Relaxed crystal structures

AgNiF4 (P2/c), relaxed in r2SCAN+U:
{"group": "P2/c", "cell": {"a": 4.898, "b": 5.717, "c": 5.481, "beta": 94.33}, "sites": [["Ni", "2e", 0, 0.8593, 0.25], ["Ag", "2f", 0.5, 0.3506, 0.25], ["F", "4g", 0.7827, 0.1035, 0.4198], ["F", "4g", 0.2383, 0.6227, 0.1236]]}

Ag3NiF6 (Pmma), relaxed in r2SCAN+U:
{"group": "Pmma", "cell": {"a": 5.675, "b": 8.649, "c": 5.795}, "sites": [["Ni", "2e", 0.25, 0, 0.2466], ["Ag", "2f", 0.25, 0.5, 0.2485], ["Ag", "4k", 0.25, 0.2144, 0.7147], ["F", "4k", 0.25, 0.2243, 0.2763], ["F", "2a", 0, 0, 0], ["F", "2c", 0, 0, 0.5], ["F", "2b", 0, 0.5, 0], ["F", "2d", 0, 0.5, 0.5]]}

PbNi2F6 (P42/mnm), relaxed in r2SCAN+U:
{"group": "P4_2/mnm", "cell": {"a": 5.526, "c": 8.021}, "sites": [["Pb", "2a", 0, 0, 0], ["Ni", "4d", 0, 0.5, 0.25], ["F", "4c", 0, 0.5, 0], ["F", "8j", 0.2036, 0.2036, 0.2467]]}

RbNiF3 (P63/mmc), relaxed in r2SCAN+U:
{"group": "P6_3/mmc", "cell": {"a": 5.873, "c": 9.698}, "sites": [["Rb", "2a", 0, 0, 0], ["Rb", "2c", "1/3", "2/3", 0.25], ["Ni", "4f", "1/3", "2/3", 0.6125], ["F", "6g", 0.5, 0, 0], ["F", "6h", 0.8161, 0.6322, 0.25]]}

KNi2F6 (Fm-3m), relaxed in r2SCAN+U:
{"group": "Fm-3m", "cell": {"a": 7.741}, "sites": [["K", "4a", 0, 0, 0], ["Ni", "8c", 0.25, 0.25, 0.25], ["F", "24d", 0, 0.25, 0.25]]}
